Relaxed crystal structures

Dy2SnSe (I41/amd), relaxed in r2SCAN:
{"group": "I4_1/amd", "origin": 2, "cell": {"a": 6.003, "c": 11.977}, "sites": [["Dy", "8e", 0, 0.25, 0.1285], ["Sn", "4a", 0, 0.75, 0.125], ["Se", "4b", 0, 0.25, 0.375]]}

Y2PSe (I41/amd), relaxed in r2SCAN:
{"group": "I4_1/amd", "origin": 2, "cell": {"a": 5.708, "c": 11.479}, "sites": [["Y", "8e", 0, 0.25, 0.1149], ["P", "4a", 0, 0.75, 0.125], ["Se", "4b", 0, 0.25, 0.375]]}

Ac2SnTe (I41/amd), relaxed in r2SCAN:
{"group": "I4_1/amd", "origin": 2, "cell": {"a": 6.79, "c": 13.709}, "sites": [["Ac", "8e", 0, 0.25, 0.1189], ["Sn", "4a", 0, 0.75, 0.125], ["Te", "4b", 0, 0.25, 0.375]]}

Y2PbS (I41/amd), relaxed in r2SCAN:
{"group": "I4_1/amd", "origin": 2, "cell": {"a": 5.99, "c": 11.782}, "sites": [["Y", "8e", 0, 0.25, 0.1347], ["Pb", "4a", 0, 0.75, 0.125], ["S", "4b", 0, 0.25, 0.375]]}
